Relaxed structures: Pnma SrRuO3(100) on F-43m BeTe(110)

1 cell of SrRuO3(100) on 2 of BeTe(110), with [001] along [001]; the film is strained by +1.7% and +1.4% in the plane and −1.7% along its normal. The learned potential PET-MAD placed the film on the substrate, for up to three pairs of terminations. DFT then relaxed up to 6 Å on each side of the interface, with the rest of the substrate held and the rest of the film rigid, and the same atoms of each slab alone.

The interface (20 Be, 30 O, 10 Ru, 10 Sr and 20 Te atoms), relaxed in r2SCAN+rVV10:
90
Lattice="0 5.6448 0 -7.983 0 0 0 0 46.08" pbc="T T F"
Te -7.978 1.301 6.749
Te -3.986 1.301 6.749
Be -5.982 2.413 7.39
Be -1.99 2.413 7.39
Be -7.981 0.013 8.831
Be -3.989 0.013 8.831
Te -5.985 4.237 8.913
Te -1.993 4.237 8.913
Te -7.981 1.399 10.878
Te -3.989 1.399 10.878
Be -5.985 2.812 10.904
Be -1.994 2.812 10.904
Be -3.991 0 12.874
Be 0 0 12.874
Te -5.987 4.234 12.874
Te -1.996 4.234 12.874
Te -3.991 1.411 14.87
Te 0 1.411 14.87
Be -5.987 2.822 14.87
Be -1.996 2.822 14.87
Be -3.991 0 16.866
Be 0 0 16.866
Te -5.987 4.234 16.866
Te -1.996 4.234 16.866
Te -3.991 1.411 18.861
Te 0 1.411 18.861
Be -5.987 2.822 18.861
Be -1.996 2.822 18.861
Te -5.985 4.236 20.843
Te -1.99 4.232 20.849
Be -7.976 5.627 20.844
Be -3.984 5.621 20.836
Te -4.036 1.408 22.79
Te -0.043 1.398 22.815
Be -6.063 2.829 22.814
Be -2.061 2.829 22.83
Be -2.949 0.616 24.789
Be -6.785 0.664 24.767
Te -6.07 4.094 24.827
Te -2.072 4.096 24.843
O -6.54 1.206 26.099
O -2.736 1.198 26.108
Ru -6.541 2.877 27.173
Ru -2.586 2.872 27.175
Sr -0.611 0.179 27.312
O -0.575 2.709 27.315
Sr -4.609 0.117 27.424
O -4.563 2.994 27.384
O -6.711 4.5 28.371
O -2.444 4.493 28.376
O -6.437 1.633 28.857
O -2.71 1.63 28.859
Sr -0.582 2.851 29.867
Ru -6.573 0.02 29.954
Ru -2.588 0.017 29.954
O -0.588 0.253 29.978
O -4.578 5.419 29.977
Sr -4.572 2.843 30.056
O -6.768 4.058 31.144
O -2.385 4.056 31.144
O -6.379 1.212 31.549
O -2.777 1.21 31.55
Sr -0.587 5.623 32.58
O -0.587 2.507 32.722
Ru -6.574 2.819 32.702
Ru -2.583 2.819 32.702
O -4.579 3.131 32.682
Sr -4.579 0.015 32.823
O -6.803 4.394 33.902
O -2.354 4.394 33.902
O -6.345 1.572 34.22
O -2.812 1.572 34.22
Sr -0.587 2.838 35.299
O -0.587 0.309 35.44
O -4.579 5.33 35.401
Ru -6.574 5.642 35.42
Ru -2.583 5.642 35.42
Sr -4.579 2.801 35.542
O -6.803 4.066 36.621
O -2.354 4.066 36.621
O -6.345 1.244 36.939
O -2.812 1.244 36.939
Sr -0.587 5.623 38.018
Ru -6.574 2.819 38.139
Ru -2.583 2.819 38.139
O -4.579 3.131 38.119
O -0.587 2.507 38.159
Sr -4.579 0.015 38.261
O -6.803 4.394 39.339
O -2.354 4.394 39.339

The strained slab of Pnma SrRuO3(100) alone (30 O, 10 Ru and 10 Sr atoms), relaxed in r2SCAN+rVV10:
50
Lattice="0 5.6448 0 -7.983 0 0 0 0 26.88" pbc="T T F"
O -6.476 1.367 6.894
O -2.67 1.367 6.894
Sr -0.582 0.277 7.886
Ru -6.542 2.891 7.895
Ru -2.604 2.891 7.895
O -0.582 2.873 7.959
O -4.573 3.218 7.996
Sr -4.573 0.187 8.056
O -6.73 4.595 9.071
O -2.416 4.596 9.071
O -6.421 1.638 9.633
O -2.725 1.638 9.633
Sr -0.582 2.944 10.524
Ru -6.562 0.064 10.713
Ru -2.584 0.064 10.713
O -0.582 0.32 10.74
O -4.573 5.444 10.713
Sr -4.573 2.903 10.788
O -6.766 4.076 11.881
O -2.381 4.076 11.881
O -6.363 1.235 12.306
O -2.784 1.236 12.306
Sr -0.582 5.63 13.319
Ru -6.569 2.826 13.44
Ru -2.577 2.826 13.44
O -4.573 3.138 13.42
O -0.582 2.515 13.46
Sr -4.573 0.023 13.562
O -6.798 4.402 14.64
O -2.348 4.402 14.64
O -6.34 1.579 14.958
O -2.807 1.579 14.958
Sr -0.582 2.845 16.037
O -4.573 5.337 16.139
Ru -6.569 0.004 16.159
Ru -2.577 0.004 16.159
O -0.582 0.316 16.178
Sr -4.573 2.808 16.28
O -6.798 4.074 17.359
O -2.348 4.074 17.359
O -6.34 1.251 17.677
O -2.807 1.251 17.677
Sr -0.582 5.63 18.756
O -0.582 2.515 18.897
Ru -6.569 2.826 18.877
Ru -2.577 2.826 18.877
O -4.573 3.138 18.857
Sr -4.573 0.023 18.999
O -6.798 4.402 20.078
O -2.348 4.402 20.078

The interface (20 Be, 30 O, 10 Ru, 10 Sr and 20 Te atoms), relaxed in r2SCAN+rVV10:
90
Lattice="0 5.6448 0 -7.983 0 0 0 0 48" pbc="T T F"
Te -7.978 1.301 7.2
Te -3.986 1.301 7.2
Be -5.982 2.413 7.841
Be -1.99 2.413 7.841
Be -7.981 0.013 9.281
Be -3.989 0.013 9.281
Te -5.985 4.237 9.364
Te -1.993 4.237 9.364
Te -7.981 1.399 11.328
Te -3.989 1.399 11.328
Be -5.985 2.812 11.354
Be -1.994 2.812 11.354
Be -3.991 0 13.325
Be 0 0 13.325
Te -5.987 4.234 13.325
Te -1.996 4.234 13.325
Te -3.991 1.411 15.32
Te 0 1.411 15.32
Be -5.987 2.822 15.32
Be -1.996 2.822 15.32
Be -3.991 0 17.316
Be 0 0 17.316
Te -5.987 4.234 17.316
Te -1.996 4.234 17.316
Te -3.991 1.411 19.312
Te 0 1.411 19.312
Be -5.987 2.822 19.312
Be -1.996 2.822 19.312
Te -2.01 4.253 21.236
Be -3.998 0.035 21.329
Be -0.014 5.641 21.316
Te -5.983 4.235 21.351
Be -2.035 2.891 23.238
Te -3.97 1.408 23.349
Te -0.042 1.425 23.305
Be -6.057 2.756 23.32
Te -2.168 4.67 24.926
Be -7.82 0.217 25.508
Te -6.347 3.918 25.486
Be -4.034 3.773 26.067
O -7.661 0.733 26.917
O -3.665 2.895 27.193
Sr -1.52 1.926 28.143
Ru -7.475 4.77 28.126
O -1.559 4.47 28.181
Ru -3.517 4.67 28.242
Sr -5.569 1.815 28.251
O -5.491 4.986 28.405
O -3.316 0.688 29.347
O -7.378 3.191 29.442
O -7.868 0.411 29.558
O -3.724 3.384 29.881
Sr -1.565 4.633 30.823
O -5.556 1.517 30.895
Ru -7.548 1.796 30.889
Ru -3.571 1.813 30.938
O -1.57 2.097 30.972
Sr -5.623 4.606 30.99
O -3.38 0.152 32.111
O -7.79 0.258 32.176
O -7.33 3.096 32.38
O -3.779 2.97 32.536
Sr -1.586 1.763 33.539
O -5.578 4.916 33.641
O -1.586 4.292 33.681
Ru -7.573 4.604 33.661
Ru -3.582 4.604 33.661
Sr -5.578 1.8 33.782
O -7.803 0.534 34.861
O -3.353 0.534 34.861
O -7.344 3.357 35.179
O -3.811 3.357 35.179
Sr -1.586 4.622 36.258
O -5.578 1.47 36.36
Ru -7.573 1.781 36.379
Ru -3.582 1.781 36.379
O -1.586 2.093 36.399
Sr -5.578 4.585 36.501
O -7.803 0.206 37.58
O -3.353 0.206 37.58
O -7.344 3.029 37.898
O -3.811 3.029 37.898
Sr -1.586 1.763 38.977
O -1.586 4.292 39.118
Ru -7.573 4.604 39.098
Ru -3.582 4.604 39.098
O -5.578 4.916 39.078
Sr -5.578 1.8 39.22
O -3.353 0.534 40.298
O -7.344 3.357 40.616

The strained slab of Pnma SrRuO3(100) alone (30 O, 10 Ru and 10 Sr atoms), relaxed in r2SCAN+rVV10:
50
Lattice="0 5.6448 0 -7.983 0 0 0 0 28" pbc="T T F"
O -7.66 1.159 7.366
O -3.699 3.542 7.496
Ru -7.613 5.31 8.412
Sr -1.583 2.409 8.517
O -1.623 5.037 8.483
Ru -3.631 5.086 8.471
O -5.612 5.354 8.528
Sr -5.615 2.321 8.562
O -3.487 1.186 9.622
O -7.503 3.67 9.737
O -7.787 0.9 10.024
O -3.788 3.959 10.214
O -5.652 2.102 11.244
Sr -1.653 5.187 11.155
Ru -7.649 2.351 11.267
Ru -3.669 2.353 11.278
O -1.661 2.614 11.268
Sr -5.723 5.167 11.277
O -3.475 0.729 12.437
O -7.909 0.895 12.586
O -7.436 3.735 12.698
O -3.868 3.54 12.862
Sr -1.688 2.344 13.879
O -1.688 4.873 14.02
Ru -7.675 5.185 14
Ru -3.684 5.185 14
O -5.679 5.497 13.98
Sr -5.679 2.381 14.121
O -7.904 1.115 15.2
O -3.455 1.115 15.2
O -7.446 3.938 15.518
O -3.913 3.938 15.518
Sr -1.688 5.204 16.597
O -5.679 2.051 16.699
Ru -7.675 2.362 16.719
Ru -3.684 2.362 16.719
O -1.688 2.674 16.738
Sr -5.679 5.166 16.84
O -7.904 0.787 17.919
O -3.455 0.787 17.919
O -7.446 3.61 18.237
O -3.913 3.61 18.237
Sr -1.688 2.344 19.316
Ru -7.675 5.185 19.437
Ru -3.684 5.185 19.437
O -5.679 5.497 19.417
O -1.688 4.873 19.457
Sr -5.679 2.381 19.559
O -3.455 1.115 20.638
O -7.446 3.938 20.956

The interface (20 Be, 30 O, 10 Ru, 10 Sr and 20 Te atoms), relaxed in r2SCAN+rVV10:
90
Lattice="0 5.6448 0 -7.983 0 0 0 0 48" pbc="T T F"
Te -7.978 1.301 7.305
Te -3.986 1.301 7.305
Be -5.982 2.413 7.946
Be -1.99 2.413 7.946
Be -7.981 0.013 9.387
Be -3.989 0.013 9.387
Te -5.985 4.237 9.469
Te -1.993 4.237 9.469
Te -7.981 1.399 11.434
Te -3.989 1.399 11.434
Be -5.985 2.812 11.46
Be -1.994 2.812 11.46
Be -3.991 0 13.43
Be 0 0 13.43
Te -5.987 4.234 13.43
Te -1.996 4.234 13.43
Te -3.991 1.411 15.426
Te 0 1.411 15.426
Be -5.987 2.822 15.426
Be -1.996 2.822 15.426
Be -3.991 0 17.422
Be 0 0 17.422
Te -5.987 4.234 17.422
Te -1.996 4.234 17.422
Te -3.991 1.411 19.417
Te 0 1.411 19.417
Be -5.987 2.822 19.417
Be -1.996 2.822 19.417
Be -0.002 0.012 21.43
Te -5.996 4.241 21.374
Te -1.99 4.241 21.374
Be -3.993 5.633 21.408
Be -6.003 2.762 23.27
Be -1.987 2.762 23.27
Te -3.995 1.404 23.401
Te -0.004 1.367 23.473
Te -5.996 4.114 25.305
Te -2.005 4.115 25.305
Be -4.001 0.057 25.483
Be -0.009 5.497 25.567
O -4.001 0.645 26.916
O -0.009 0.334 27.038
Ru -6.036 0.384 27.337
Ru -1.966 0.383 27.338
Sr -4.002 3.113 27.608
O -6.131 1.958 28.444
O -1.874 1.957 28.444
O -5.611 4.735 28.767
O -2.395 4.734 28.766
Sr -0.01 0.367 29.832
Ru -6.036 3.177 29.944
Ru -1.969 3.177 29.944
O -0.011 3.516 30.023
O -4.003 2.832 30.07
Sr -4.002 0.331 30.18
O -6.258 1.571 31.157
O -1.747 1.57 31.157
O -5.788 4.42 31.504
O -2.218 4.42 31.504
Sr -0.011 3.165 32.583
O -0.011 0.05 32.725
Ru -5.998 0.361 32.705
Ru -2.007 0.361 32.705
O -4.003 0.673 32.685
Sr -4.003 3.203 32.826
O -6.228 1.937 33.905
O -1.778 1.937 33.905
O -5.769 4.759 34.223
O -2.236 4.759 34.223
Sr -0.011 0.38 35.302
O -4.003 2.872 35.404
Ru -5.998 3.184 35.423
Ru -2.007 3.184 35.423
O -0.011 3.496 35.443
Sr -4.003 0.343 35.545
O -6.228 1.609 36.624
O -1.778 1.609 36.624
O -5.769 4.431 36.942
O -2.236 4.431 36.942
Sr -0.011 3.165 38.021
Ru -5.998 0.361 38.142
Ru -2.007 0.361 38.142
O -4.003 0.673 38.122
O -0.011 0.05 38.162
Sr -4.003 3.203 38.264
O -6.228 1.937 39.343
O -1.778 1.937 39.343
O -5.769 4.759 39.66
O -2.236 4.759 39.66
Sr -0.011 0.38 40.739

The strained slab of Pnma SrRuO3(100) alone (30 O, 10 Ru and 10 Sr atoms), relaxed in r2SCAN+rVV10:
50
Lattice="0 5.6448 0 -7.983 0 0 0 0 26.88" pbc="T T F"
Sr -4.003 3.149 6.839
O -0.012 0.175 6.936
O -4.004 0.706 6.879
Ru -6.096 0.457 7.101
Ru -1.911 0.458 7.101
O -6.204 2.194 7.661
O -1.803 2.194 7.661
O -5.616 4.574 8.031
O -2.391 4.574 8.031
O -4.003 2.846 9.388
Ru -6.028 3.173 9.364
Ru -1.979 3.174 9.364
Sr -0.012 0.259 9.519
O -0.012 3.431 9.493
Sr -4.003 0.283 9.585
O -6.199 1.535 10.564
O -1.808 1.535 10.564
O -5.777 4.414 10.955
O -2.23 4.414 10.955
Sr -0.012 3.15 12.03
O -4.004 0.657 12.131
O -0.012 0.034 12.171
Ru -5.999 0.346 12.151
Ru -2.008 0.346 12.151
Sr -4.004 3.187 12.273
O -6.229 1.921 13.352
O -1.779 1.921 13.352
O -5.77 4.743 13.67
O -2.237 4.743 13.67
Sr -0.012 0.364 14.748
O -4.004 2.856 14.85
Ru -5.999 3.168 14.87
Ru -2.008 3.168 14.87
O -0.012 3.48 14.89
Sr -4.004 0.327 14.991
O -6.229 1.593 16.07
O -1.779 1.593 16.07
O -5.77 4.415 16.388
O -2.237 4.415 16.388
Sr -0.012 3.15 17.467
O -0.012 0.034 17.608
Ru -5.999 0.346 17.589
Ru -2.008 0.346 17.589
O -4.004 0.657 17.569
Sr -4.004 3.187 17.71
O -6.229 1.921 18.789
O -1.779 1.921 18.789
O -5.77 4.743 19.107
O -2.237 4.743 19.107
Sr -0.012 0.364 20.186
